Relaxed structures from a DFT study of one Li atom on free-standing monolayer 1H-MoTe2 with one Te vacancy in the upper face

They can include metastable forms and reference structures, such as a clean host or a free molecule. Learned potentials proposed many of the starting structures, and made any amorphous part.

A slab (LiMo21Te41, net moment 1 μB), relaxed in r2SCAN+rVV10:
63
Lattice="15.928 3.0653 0 -10.6187 12.2614 0 0 0 18" pbc="T T F"
Te -0.019 0.023 6.943
Te -1.781 3.119 7.041
Te 7.086 12.274 7.046
Te 1.775 3.06 7.094
Te 5.31 3.096 7.147
Te 8.854 3.107 7.14
Te 12.393 3.114 7.079
Te 3.543 6.147 7.142
Te -3.54 6.167 7.119
Te 0.008 6.173 7.12
Te 7.081 6.157 7.147
Te 10.617 6.169 7.135
Te -5.303 9.232 7.118
Te -1.766 9.237 7.121
Te 1.781 9.234 7.127
Te 5.31 9.218 7.139
Te 8.846 9.223 7.129
Te -7.107 12.315 7.09
Te -3.551 12.307 7.132
Te -0.004 12.3 7.123
Te 3.551 12.293 7.077
Mo 1.636 0.97 8.829
Mo 14.253 4.148 8.784
Mo 5.373 13.387 8.785
Mo 5.273 1.048 8.924
Mo -3.512 4.112 8.906
Mo -0.006 4.083 8.872
Mo 3.518 4.088 8.927
Mo 7.084 4.115 8.946
Mo 10.646 4.126 8.918
Mo -5.311 7.183 8.917
Mo -1.773 7.188 8.913
Mo 1.777 7.19 8.924
Mo 5.31 7.173 8.94
Mo 8.849 7.192 8.937
Mo -7.116 10.266 8.873
Mo -3.538 10.259 8.918
Mo 0.008 10.254 8.919
Mo 3.552 10.271 8.914
Mo 7.08 10.278 8.911
Mo -1.773 13.322 8.928
Mo 1.795 13.333 8.882
Te 12.519 3.119 10.649
Te -1.712 3.033 10.681
Te 1.694 2.989 10.67
Te 5.294 3.083 10.728
Te 8.881 3.099 10.727
Te 0.001 6.133 10.686
Te 3.524 6.14 10.725
Te -3.533 6.155 10.708
Te 7.084 6.163 10.739
Te 10.644 6.168 10.713
Te -5.336 9.249 10.687
Te -1.767 9.232 10.712
Te 1.784 9.247 10.715
Te 5.313 9.244 10.712
Te 8.841 9.253 10.719
Te -7.206 12.28 10.675
Te -3.559 12.296 10.718
Te 0.029 12.313 10.698
Te 3.616 12.394 10.651
Te 7.045 12.38 10.68
Li 5.116 15.253 11.057

A slab (LiMo21Te41, net moment 1 μB), relaxed in r2SCAN+rVV10:
63
Lattice="15.928 3.0653 0 -10.6187 12.2614 0 0 0 18" pbc="T T F"
Li 5.296 13.237 6.316
Te -0.025 0.048 7.919
Te -1.796 3.103 7.988
Te 1.783 3.054 8.027
Te 12.36 3.086 8.004
Te 3.495 12.235 8.025
Te 7.139 12.214 7.992
Te -7.081 12.288 8.01
Te 5.31 3.067 8.092
Te 8.837 3.069 8.079
Te -3.54 6.139 8.07
Te 0.001 6.132 8.076
Te 3.538 6.118 8.084
Te 7.08 6.121 8.091
Te 10.613 6.138 8.083
Te -5.281 9.198 8.067
Te -1.762 9.199 8.073
Te 1.763 9.182 8.068
Te 5.308 9.17 8.071
Te 8.858 9.176 8.073
Te -3.547 12.267 8.073
Te -0.029 12.264 8.068
Mo 1.689 0.962 9.749
Mo 14.195 4.12 9.717
Mo 5.37 13.329 9.688
Mo -0.006 4.04 9.823
Mo -7.096 10.249 9.809
Mo 3.545 10.217 9.843
Mo 7.078 10.228 9.843
Mo 1.767 13.317 9.818
Mo -3.516 4.086 9.855
Mo 3.517 4.065 9.868
Mo 7.083 4.083 9.888
Mo 10.629 4.084 9.855
Mo 5.307 7.141 9.879
Mo -5.314 7.151 9.866
Mo -1.776 7.156 9.868
Mo 1.774 7.153 9.873
Mo 8.845 7.157 9.883
Mo -3.528 10.227 9.868
Mo 0.008 10.22 9.867
Mo -5.338 13.269 9.859
Mo -1.786 13.289 9.873
Te 1.704 2.948 11.614
Te -1.721 2.982 11.626
Te 12.501 3.092 11.593
Te -0.001 6.089 11.637
Te -5.338 9.221 11.633
Te 5.309 9.216 11.649
Te -7.201 12.257 11.615
Te 0.025 12.286 11.642
Te 3.62 12.368 11.558
Te 7.033 12.356 11.593
Te 5.289 3.046 11.666
Te 8.873 3.066 11.674
Te -3.537 6.121 11.662
Te 3.525 6.107 11.672
Te 7.078 6.129 11.684
Te 10.641 6.127 11.655
Te -1.763 9.2 11.667
Te 1.787 9.213 11.662
Te 8.834 9.22 11.663
Te -3.563 12.266 11.667

A slab (LiMo21Te41, net moment 1 μB), relaxed in r2SCAN+rVV10:
63
Lattice="15.928 3.0653 0 -10.6187 12.2614 0 0 0 18" pbc="T T F"
Li 3.413 14.239 6.237
Te 15.921 3.063 7.96
Te 1.782 3.043 8.112
Te -1.783 3.096 8.068
Te 12.379 3.094 8.131
Te 0.003 6.138 8.143
Te -5.299 9.198 8.146
Te 1.764 9.185 8.146
Te 3.555 12.244 8.128
Te 7.096 12.239 8.072
Te -7.089 12.282 8.108
Te -0.015 12.259 8.144
Te 5.308 3.065 8.165
Te 8.831 3.068 8.159
Te -3.543 6.135 8.153
Te 3.541 6.119 8.164
Te 7.079 6.125 8.174
Te 10.604 6.153 8.155
Te -1.769 9.197 8.155
Te 5.317 9.172 8.157
Te 8.845 9.198 8.16
Te -3.547 12.267 8.158
Mo 1.647 0.946 9.829
Mo 14.265 4.128 9.803
Mo 5.389 13.36 9.803
Mo 5.282 1.019 9.942
Mo -3.519 4.073 9.932
Mo -0.004 4.055 9.897
Mo 3.523 4.062 9.945
Mo 10.614 4.104 9.93
Mo -1.77 7.148 9.945
Mo -5.313 7.156 9.949
Mo 1.77 7.153 9.948
Mo -7.108 10.234 9.898
Mo -3.539 10.224 9.948
Mo 0.007 10.221 9.946
Mo 3.545 10.209 9.926
Mo 7.07 10.247 9.937
Mo 1.772 13.288 9.909
Mo 7.078 4.08 9.967
Mo 5.308 7.142 9.963
Mo 8.846 7.164 9.963
Mo -1.772 13.287 9.952
Te 1.7 2.943 11.684
Te -1.708 2.987 11.708
Te 12.517 3.1 11.65
Te -3.535 6.115 11.736
Te 0.003 6.092 11.719
Te 3.521 6.105 11.749
Te 10.638 6.131 11.739
Te -5.34 9.22 11.721
Te -1.767 9.195 11.741
Te 1.783 9.209 11.741
Te 5.305 9.213 11.738
Te 8.833 9.226 11.746
Te -7.214 12.26 11.688
Te -3.562 12.266 11.744
Te 0.026 12.279 11.732
Te 3.626 12.355 11.651
Te 7.036 12.361 11.707
Te 5.287 3.049 11.752
Te 8.875 3.068 11.75
Te 7.08 6.129 11.763

A slab (LiMo21Te41, net moment 1 μB), relaxed in r2SCAN+rVV10:
63
Lattice="15.928 3.0653 0 -10.6187 12.2614 0 0 0 18" pbc="T T F"
Li 14.134 4.087 6.314
Te -10.562 12.202 7.908
Te 1.822 3.033 8.018
Te 12.373 3.031 8.033
Te -1.752 3.128 7.99
Te 3.57 12.216 8.005
Te 7.123 12.209 7.995
Te -7.053 12.265 8.03
Te 5.342 3.048 8.092
Te 8.859 3.05 8.082
Te -3.525 6.136 8.069
Te 0.043 6.142 8.066
Te 3.574 6.11 8.085
Te 7.104 6.11 8.096
Te 10.628 6.127 8.069
Te -5.281 9.187 8.075
Te -1.748 9.181 8.075
Te 1.797 9.18 8.071
Te 5.339 9.166 8.087
Te 8.873 9.178 8.079
Te -3.518 12.249 8.083
Te 0.009 12.226 8.068
Mo 14.269 4.107 9.688
Mo 5.378 13.296 9.718
Mo 1.699 0.958 9.751
Mo 0.044 4.046 9.808
Mo -3.505 4.067 9.841
Mo 10.651 4.084 9.849
Mo -7.093 10.223 9.826
Mo 1.821 13.249 9.819
Mo 3.549 4.051 9.864
Mo 7.11 4.067 9.892
Mo -5.29 7.137 9.872
Mo -1.747 7.132 9.865
Mo 1.807 7.145 9.872
Mo 5.336 7.126 9.888
Mo 8.877 7.143 9.881
Mo -3.513 10.206 9.874
Mo 0.027 10.194 9.87
Mo 3.568 10.215 9.853
Mo 7.108 10.225 9.861
Mo -5.307 13.26 9.87
Mo -1.742 13.27 9.876
Te 1.732 2.943 11.611
Te -1.681 2.968 11.595
Te 12.558 3.071 11.555
Te 0.033 6.079 11.635
Te -5.32 9.204 11.643
Te -7.184 12.248 11.618
Te 0.059 12.257 11.647
Te 3.643 12.332 11.594
Te 7.052 12.337 11.624
Te 5.316 3.036 11.672
Te 8.909 3.051 11.672
Te -3.51 6.097 11.656
Te 3.553 6.091 11.673
Te 7.111 6.115 11.686
Te 10.672 6.112 11.656
Te -1.744 9.174 11.668
Te 1.811 9.196 11.667
Te 5.334 9.201 11.659
Te 8.864 9.202 11.672
Te -3.53 12.248 11.67

A slab (LiMo21Te41, net moment 1 μB), relaxed in r2SCAN+rVV10:
63
Lattice="15.928 3.0653 0 -10.6187 12.2614 0 0 0 18" pbc="T T F"
Li -0.011 2.108 6.238
Te -10.59 12.228 7.962
Te -1.791 3.031 8.141
Te 1.8 3.092 8.089
Te 12.407 3.077 8.111
Te -0.007 6.143 8.142
Te -5.311 9.19 8.144
Te 1.762 9.191 8.148
Te 3.515 12.223 8.06
Te 7.066 12.247 8.108
Te -7.066 12.264 8.094
Te -0.016 12.255 8.144
Te 5.339 3.072 8.154
Te 8.865 3.072 8.167
Te -3.55 6.132 8.152
Te 3.552 6.149 8.151
Te 7.083 6.138 8.173
Te 10.603 6.133 8.164
Te -1.781 9.194 8.153
Te 5.306 9.193 8.156
Te 8.844 9.195 8.162
Te -3.542 12.263 8.153
Mo 1.698 1.022 9.796
Mo 14.285 3.98 9.84
Mo 5.219 13.345 9.791
Mo 5.292 1.026 9.932
Mo 0.005 4.066 9.9
Mo 3.538 4.085 9.923
Mo 10.659 4.088 9.946
Mo -1.777 7.145 9.946
Mo 1.77 7.147 9.944
Mo 12.388 7.141 9.936
Mo -7.099 10.231 9.905
Mo -3.55 10.218 9.947
Mo -0.003 10.211 9.943
Mo 3.532 10.24 9.928
Mo 7.066 10.228 9.937
Mo 1.798 13.289 9.894
Mo 7.093 4.094 9.962
Mo -5.312 7.151 9.951
Mo 5.303 7.156 9.96
Mo 8.85 7.161 9.968
Mo -1.773 13.283 9.95
Te -1.707 2.946 11.675
Te 1.725 2.979 11.683
Te 12.527 3.05 11.696
Te 5.296 3.06 11.734
Te 8.884 3.065 11.747
Te -3.537 6.111 11.743
Te -0.003 6.094 11.721
Te 3.527 6.109 11.742
Te 10.641 6.125 11.75
Te -5.347 9.213 11.728
Te -1.777 9.194 11.741
Te 1.777 9.205 11.735
Te 5.296 9.223 11.739
Te -7.206 12.281 11.67
Te -3.564 12.266 11.74
Te 0.03 12.275 11.717
Te 3.575 12.348 11.702
Te 6.977 12.371 11.653
Te 7.078 6.137 11.762
Te 8.832 9.225 11.753

A slab (LiMo21Te41, net moment 1 μB), relaxed in r2SCAN+rVV10:
63
Lattice="15.928 3.0653 0 -10.6187 12.2614 0 0 0 18" pbc="T T F"
Te -10.362 12.246 6.78
Te 12.111 3.032 6.998
Te 7.254 12.176 6.977
Te -0.133 12.201 7.135
Te -6.989 12.283 7.124
Te 8.754 3.089 7.245
Te -5.209 9.169 7.176
Te 5.282 9.249 7.213
Te 8.874 9.179 7.227
Te -3.56 12.275 7.231
Te 3.555 12.442 7.171
Te 1.693 3.049 7.334
Te 5.25 3.111 7.266
Te -3.485 6.057 7.311
Te 3.499 6.137 7.31
Te 7.046 6.164 7.271
Te 10.647 6.19 7.256
Te -1.74 9.15 7.278
Te 1.771 9.231 7.256
Te -0.019 6.042 7.363
Te -1.802 2.613 7.762
Mo 3.64 14.966 8.606
Mo 5.702 13.39 8.727
Mo 1.791 0.805 8.886
Mo -7.031 10.222 8.903
Mo 1.505 13.333 8.907
Mo 5.281 1.039 9.026
Mo 10.536 4.167 9.008
Mo -5.3 7.176 9.019
Mo -3.525 10.231 9.024
Mo 0.007 10.271 9.044
Mo 7.083 10.291 8.96
Mo 3.552 10.356 8.977
Mo -1.792 13.271 9.022
Mo 3.512 4.07 9.1
Mo 7.026 4.111 9.066
Mo -1.767 7.14 9.118
Mo 1.752 7.208 9.091
Mo 5.286 7.225 9.054
Mo 8.841 7.167 9.056
Mo -0.021 4.056 9.231
Mo 12.32 7.157 9.188
Te 3.667 12.679 10.52
Te 12.527 3.264 10.637
Te 7.122 12.378 10.746
Te 1.752 2.856 10.848
Te 8.833 3.069 10.821
Te 7.037 6.178 10.848
Te -5.317 9.231 10.785
Te -1.759 9.237 10.849
Te 1.825 9.328 10.826
Te 5.295 9.341 10.787
Te 8.817 9.261 10.795
Te -7.133 12.186 10.781
Te -3.57 12.275 10.822
Li -0.507 0.997 10.861
Te 5.289 3.058 10.872
Te 10.542 6.14 10.905
Te -3.594 6.204 10.904
Te 0.023 6.18 10.938
Te 3.523 6.165 10.864
Te -0.021 12.311 10.862
Te -1.839 3.332 11.22

A slab (LiMo21Te41, net moment 1 μB), relaxed in r2SCAN+rVV10:
63
Lattice="15.928 3.0653 0 -10.6187 12.2614 0 0 0 18" pbc="T T F"
Te -1.747 3.68 6.811
Te 1.847 3.08 7.328
Te -10.501 12.225 7.327
Te 7.218 12.201 7.32
Te 10.602 6.115 7.407
Te -3.571 6.271 7.367
Te 0.085 6.329 7.357
Te -6.999 12.247 7.367
Te -0.111 12.222 7.438
Te 8.775 3.039 7.464
Te 12.255 3.018 7.49
Te 5.308 3.084 7.458
Te 3.566 6.215 7.461
Te 7.066 6.16 7.485
Te -5.265 9.219 7.475
Te -1.758 9.249 7.461
Te 8.864 9.203 7.476
Te 1.819 9.323 7.503
Te 5.304 9.287 7.525
Te -3.555 12.277 7.484
Te 3.533 12.429 7.6
Li 14.238 4.744 8.043
Mo -3.487 4.152 9.041
Mo 0.041 4.182 8.989
Mo 1.857 0.963 9.087
Mo 3.534 4.133 9.207
Mo -1.758 7.173 9.195
Mo -7.078 10.238 9.228
Mo 5.644 13.257 9.171
Mo 5.27 1.016 9.258
Mo 7.059 4.097 9.273
Mo 10.496 4.08 9.266
Mo -5.291 7.164 9.262
Mo 5.322 7.209 9.286
Mo 8.875 7.16 9.251
Mo 1.803 7.254 9.259
Mo -3.518 10.243 9.28
Mo -0.009 10.244 9.3
Mo 3.556 10.34 9.327
Mo 7.123 10.282 9.275
Mo 1.473 13.214 9.33
Mo -1.806 13.274 9.302
Mo 3.61 14.822 9.354
Te -1.655 2.575 10.441
Te 1.685 3.019 10.87
Te 0.01 6.068 10.942
Te 5.243 3.087 11.037
Te -3.47 6.055 10.98
Te 3.531 6.153 11.047
Te 10.738 6.167 10.964
Te -5.3 9.209 11.048
Te -7.176 12.267 11.035
Te 3.649 12.549 11.037
Te 8.776 3.069 11.101
Te 7.098 6.159 11.061
Te -1.773 9.15 11.06
Te 8.88 9.199 11.062
Te 1.795 9.262 11.1
Te 5.335 9.272 11.081
Te -3.606 12.274 11.083
Te 7.167 12.319 11.131
Te 12.208 3.004 11.152
Te -0.135 12.195 11.189

A slab (LiMo21Te41, net moment 1 μB), relaxed in r2SCAN+rVV10:
63
Lattice="15.928 3.0653 0 -10.6187 12.2614 0 0 0 18" pbc="T T F"
Te 0.002 0.029 6.203
Te 12.365 3.058 6.34
Te -7.062 12.266 6.327
Te -1.762 3.055 6.378
Te 1.786 3.062 6.364
Te 5.318 3.068 6.411
Te 8.844 3.064 6.413
Te -3.539 6.123 6.408
Te 0.012 6.137 6.401
Te 3.542 6.134 6.419
Te 7.07 6.139 6.433
Te 10.601 6.14 6.432
Te -5.312 9.184 6.4
Te -1.768 9.185 6.408
Te 1.781 9.203 6.411
Te 5.305 9.2 6.423
Te 8.828 9.206 6.427
Te -0.004 12.247 6.399
Te -3.539 12.254 6.402
Te 3.567 12.278 6.379
Te 7.034 12.282 6.374
Mo 1.733 0.933 8.059
Mo 14.201 3.976 8.061
Mo 5.302 13.459 8.103
Mo -3.53 4.082 8.194
Mo 0.027 4.084 8.175
Mo 3.542 4.073 8.195
Mo 7.086 4.086 8.219
Mo 10.631 4.068 8.194
Mo -5.31 7.145 8.208
Mo -1.765 7.14 8.204
Mo 1.772 7.162 8.211
Mo 5.298 7.158 8.227
Mo 8.823 7.17 8.232
Mo -7.111 10.238 8.153
Mo -3.543 10.213 8.196
Mo 0.003 10.212 8.204
Mo 3.549 10.244 8.202
Mo 7.055 10.256 8.207
Mo -5.329 13.269 8.184
Mo -1.77 13.277 8.202
Mo 1.783 13.284 8.167
Te -1.697 2.937 9.902
Te 1.747 2.939 9.926
Te 12.491 3.038 9.949
Te 7.006 12.397 9.949
Te 5.298 3.042 9.994
Te 8.866 3.051 10.001
Te -3.529 6.117 9.999
Te 0.011 6.111 9.992
Te 3.522 6.108 10.008
Te 7.058 6.13 10.022
Te 10.619 6.127 9.977
Te -5.347 9.215 9.971
Te -1.773 9.19 9.995
Te 1.782 9.217 10.002
Te 5.3 9.224 10.011
Te 8.823 9.242 10.009
Te -7.182 12.253 9.955
Te -3.561 12.256 9.988
Te 0.018 12.26 9.982
Te 3.606 12.369 9.951
Li 12.431 5.122 11.797

A slab (LiMo21Te41, net moment 1 μB), relaxed in r2SCAN+rVV10:
63
Lattice="15.928 3.0653 0 -10.6187 12.2614 0 0 0 18" pbc="T T F"
Te -10.564 12.225 6.971
Te 8.765 3.007 7.201
Te 1.789 3.085 7.209
Te -3.535 6.237 7.189
Te 3.537 12.224 7.209
Te 7.052 12.243 7.224
Te -7.094 12.294 7.228
Te 5.307 3.075 7.311
Te 3.532 6.133 7.305
Te 7.088 6.114 7.318
Te -0.008 6.157 7.31
Te -5.33 9.201 7.291
Te -1.766 9.216 7.303
Te 1.773 9.208 7.303
Te 5.321 9.168 7.308
Te 8.862 9.185 7.296
Te -3.557 12.251 7.294
Te -0.019 12.273 7.309
Te -1.731 3.01 7.399
Te 12.47 3.064 7.406
Te 10.655 6.104 7.433
Mo 1.608 1.021 8.918
Mo 5.24 13.406 8.91
Mo -7.142 10.251 9.022
Mo 5.28 1.017 9.069
Mo 10.383 3.842 9.118
Mo 14.677 3.826 9.145
Mo 0.077 4.086 9.072
Mo 3.505 4.067 9.08
Mo 7.112 4.06 9.113
Mo -3.463 4.421 9.111
Li 12.476 5.061 9.129
Mo -5.289 7.142 9.094
Mo 5.305 7.116 9.11
Mo -1.812 7.17 9.101
Mo 1.771 7.173 9.102
Mo 8.805 7.182 9.12
Mo -3.555 10.22 9.088
Mo 0 10.233 9.098
Mo 3.564 10.243 9.077
Mo 7.089 10.233 9.071
Mo 1.821 13.219 9.075
Mo -1.813 13.305 9.106
Te -1.674 2.998 10.841
Te 12.531 3.024 10.842
Te 10.664 6.107 10.812
Te -5.384 9.234 10.844
Te -7.251 12.291 10.786
Te 6.971 12.381 10.785
Te 1.726 2.954 10.863
Te 5.277 3.048 10.873
Te -0.002 6.132 10.874
Te 3.517 6.103 10.897
Te 7.077 6.115 10.915
Te -1.774 9.222 10.89
Te 1.793 9.228 10.887
Te 5.322 9.203 10.873
Te 8.84 9.233 10.901
Te -3.596 12.247 10.888
Te 0.006 12.278 10.878
Te 3.624 12.339 10.86
Te 8.755 2.989 11.029
Te -3.544 6.261 11.016

A slab (LiMo21Te41, net moment 1 μB), relaxed in r2SCAN+rVV10:
63
Lattice="15.928 3.0653 0 -10.6187 12.2614 0 0 0 18" pbc="T T F"
Te 12.09 2.867 7.077
Te -1.689 3.385 7.057
Te 10.626 6.139 7.247
Te 7.133 12.24 7.218
Te 8.714 3.043 7.266
Te 1.792 3.076 7.308
Te 5.261 3.061 7.339
Te 7.054 6.135 7.333
Te -3.544 6.218 7.266
Te 0.048 6.27 7.284
Te -5.327 9.226 7.338
Te -1.791 9.228 7.329
Te 5.303 9.222 7.343
Te 8.87 9.196 7.297
Te -0.085 12.204 7.295
Te -7.169 12.287 7.335
Te -3.606 12.268 7.344
Te 3.525 12.278 7.264
Te 3.536 6.159 7.352
Te 1.803 9.26 7.37
Te 15.667 3.231 7.526
Li 13.412 4.474 8.532
Mo -3.501 4.148 9.003
Mo 10.507 4.059 9.001
Mo 0.086 4.214 9.033
Mo 5.377 13.249 9.027
Mo 1.692 1.041 9.147
Mo 5.241 1.027 9.142
Mo 3.525 4.102 9.139
Mo 7.033 4.079 9.13
Mo -5.309 7.159 9.111
Mo -1.77 7.177 9.104
Mo 5.304 7.177 9.138
Mo 8.875 7.153 9.081
Mo -7.139 10.229 9.11
Mo -3.557 10.232 9.137
Mo -0.025 10.23 9.143
Mo 7.108 10.222 9.092
Mo 3.584 10.325 9.144
Mo 1.699 13.201 9.064
Mo -1.802 13.292 9.111
Mo 1.789 7.215 9.15
Mo 15.126 3.022 10.113
Te -1.626 2.845 10.605
Te 12.371 3.034 10.791
Te 10.693 6.104 10.804
Te 1.714 3.075 10.923
Te 5.272 3.067 10.943
Te 8.83 3.078 10.9
Te -3.521 6.103 10.884
Te 7.103 6.148 10.905
Te 0.002 6.169 10.91
Te 3.542 6.155 10.943
Te -5.348 9.207 10.905
Te -1.791 9.197 10.933
Te 5.339 9.238 10.917
Te 8.864 9.181 10.9
Te 1.803 9.273 10.934
Te -7.204 12.254 10.943
Te -3.582 12.278 10.922
Te -0.041 12.265 10.924
Te 7.061 12.275 10.903
Te 3.573 12.447 10.941

A slab (LiMo21Te41, net moment 1 μB), relaxed in r2SCAN+rVV10:
63
Lattice="15.928 3.0653 0 -10.6187 12.2614 0 0 0 18" pbc="T T F"
Te 11.832 2.779 6.813
Te -0.13 12.135 7.343
Te -10.53 12.181 7.319
Te -6.977 12.174 7.31
Te 3.589 12.213 7.329
Te 7.141 12.17 7.347
Te 8.659 3.037 7.393
Te 10.602 6.151 7.408
Te -0.003 6.257 7.439
Te -3.59 12.233 7.447
Te 5.196 3.036 7.515
Te -1.795 3.207 7.494
Te 3.488 6.071 7.539
Te 7.018 6.09 7.486
Te -3.536 6.182 7.452
Te -5.305 9.148 7.459
Te 5.307 9.142 7.468
Te 8.84 9.149 7.469
Te -1.806 9.186 7.47
Te 1.766 9.19 7.457
Te 1.629 2.997 7.604
Li 13.63 3.686 8.029
Mo 1.708 13.227 8.98
Mo 10.565 4.022 9.051
Mo 5.451 13.244 9.083
Mo 1.947 0.744 9.163
Mo 8.82 7.098 9.249
Mo -7.106 10.195 9.208
Mo -0.023 10.204 9.247
Mo 3.543 10.227 9.211
Mo 7.083 10.218 9.245
Mo -1.803 13.262 9.196
Mo 3.449 4.019 9.335
Mo 7 4.052 9.288
Mo -3.608 4.184 9.268
Mo -0.083 4.382 9.331
Mo -5.314 7.119 9.265
Mo 5.279 7.123 9.296
Mo -1.776 7.176 9.299
Mo 1.743 7.185 9.302
Mo -3.565 10.213 9.261
Mo -5.365 13.226 9.268
Mo -0.416 1.728 9.351
Te 12.854 3.234 10.422
Te 0.065 12.333 10.948
Te 3.564 12.401 10.859
Te 1.575 2.824 11.038
Te 8.905 3.043 10.979
Te 10.626 6.015 10.973
Te -5.35 9.178 11.033
Te 5.288 9.222 11.041
Te 8.823 9.154 11.044
Te -3.54 12.264 11.043
Te 7.047 12.302 11.027
Te 5.246 3.001 11.096
Te 3.494 6.098 11.098
Te 7.057 6.099 11.08
Te -3.568 6.173 11.104
Te -1.787 9.246 11.074
Te 1.791 9.273 11.055
Te -7.103 12.147 11.115
Te -1.802 3.259 11.154
Te 0.002 6.292 11.187

A slab (LiMo21Te41, net moment 1 μB), relaxed in r2SCAN+rVV10:
63
Lattice="15.928 3.0653 0 -10.6187 12.2614 0 0 0 18" pbc="T T F"
Li -0.029 2.168 6.238
Te 15.898 3.059 7.959
Te -1.825 3.047 8.126
Te 1.769 3.045 8.129
Te 12.329 3.047 8.072
Te -3.577 6.127 8.146
Te -0.026 6.13 8.142
Te -5.336 9.175 8.143
Te -7.076 12.243 8.067
Te -0.035 12.237 8.145
Te 3.53 12.244 8.108
Te 7.024 12.246 8.11
Te 5.304 3.052 8.154
Te 8.821 3.054 8.16
Te 3.52 6.13 8.158
Te 7.043 6.12 8.174
Te 10.563 6.122 8.157
Te -1.8 9.18 8.155
Te 1.747 9.185 8.157
Te 5.279 9.182 8.164
Te 8.807 9.187 8.164
Te -3.565 12.247 8.153
Mo 1.721 0.894 9.801
Mo 14.152 3.966 9.802
Mo 5.274 13.411 9.827
Mo -0.028 4.067 9.907
Mo 3.525 4.068 9.929
Mo 10.617 4.066 9.936
Mo -5.34 7.138 9.948
Mo -1.801 7.13 9.945
Mo 12.347 7.138 9.925
Mo -7.136 10.223 9.896
Mo -3.574 10.205 9.945
Mo -0.027 10.2 9.948
Mo 3.519 10.228 9.942
Mo 7.034 10.231 9.945
Mo -5.363 13.258 9.932
Mo -1.796 13.271 9.949
Mo 1.767 13.285 9.898
Mo 7.059 4.07 9.962
Mo 1.743 7.138 9.951
Mo 5.272 7.143 9.966
Mo 8.81 7.145 9.963
Te 1.704 2.922 11.648
Te -1.762 2.929 11.65
Te 5.268 3.034 11.738
Te 8.851 3.05 11.746
Te 12.465 3.039 11.705
Te -3.566 6.098 11.74
Te -0.029 6.083 11.73
Te 3.497 6.092 11.749
Te 10.604 6.111 11.738
Te -5.376 9.199 11.719
Te -1.803 9.179 11.741
Te 1.753 9.198 11.743
Te 8.805 9.211 11.749
Te -7.209 12.232 11.707
Te -3.587 12.251 11.736
Te 0.005 12.261 11.721
Te 3.575 12.363 11.687
Te 6.977 12.368 11.684
Te 7.046 6.117 11.762
Te 5.274 9.208 11.752

A slab (LiMo21Te41, net moment 1 μB), relaxed in r2SCAN+rVV10:
63
Lattice="15.928 3.0653 0 -10.6187 12.2614 0 0 0 18" pbc="T T F"
Te 11.823 2.811 6.809
Te -6.978 12.225 7.247
Te -0.129 12.149 7.306
Te 3.56 12.243 7.271
Te 7.113 12.216 7.286
Te -10.541 12.253 7.298
Te 8.651 3.067 7.361
Te 7.007 6.12 7.446
Te -3.538 6.168 7.417
Te -0.013 6.218 7.412
Te 10.592 6.184 7.375
Te -5.308 9.179 7.394
Te -1.803 9.183 7.426
Te 1.753 9.192 7.411
Te 5.292 9.17 7.416
Te 8.82 9.184 7.422
Te -3.578 12.253 7.384
Te 1.677 3.066 7.518
Te 5.207 3.073 7.462
Te 3.488 6.095 7.495
Te -1.766 3.11 7.586
Li 13.616 3.638 8.072
Mo 1.707 13.256 8.948
Mo 10.548 4.067 9.022
Mo 5.417 13.297 9.023
Mo 1.922 0.813 9.091
Mo -7.12 10.238 9.133
Mo 8.802 7.133 9.208
Mo -5.327 7.155 9.206
Mo -3.566 10.239 9.201
Mo -0.021 10.219 9.202
Mo 3.532 10.258 9.161
Mo 7.05 10.266 9.189
Mo -5.342 13.251 9.202
Mo -1.804 13.278 9.152
Mo 3.452 4.037 9.281
Mo 6.991 4.083 9.251
Mo -3.629 4.188 9.255
Mo -0.067 4.324 9.298
Mo -1.782 7.174 9.256
Mo 1.731 7.192 9.255
Mo 5.27 7.16 9.255
Mo -0.534 1.55 9.537
Te 12.781 3.233 10.487
Te 3.555 12.428 10.812
Te 8.89 3.065 10.938
Te 0.054 12.345 10.904
Te 1.559 2.829 10.989
Te 5.243 3.016 11.049
Te 7.042 6.134 11.042
Te 10.589 6.054 10.952
Te -5.365 9.218 10.964
Te 8.804 9.204 10.986
Te -1.795 9.252 11.018
Te 1.783 9.278 11.008
Te 5.275 9.26 10.997
Te -7.1 12.191 11.024
Te -3.543 12.28 10.992
Te 7.031 12.37 10.962
Te 3.485 6.114 11.051
Te -3.598 6.205 11.056
Te -0.009 6.269 11.134
Te -1.835 3.308 11.191
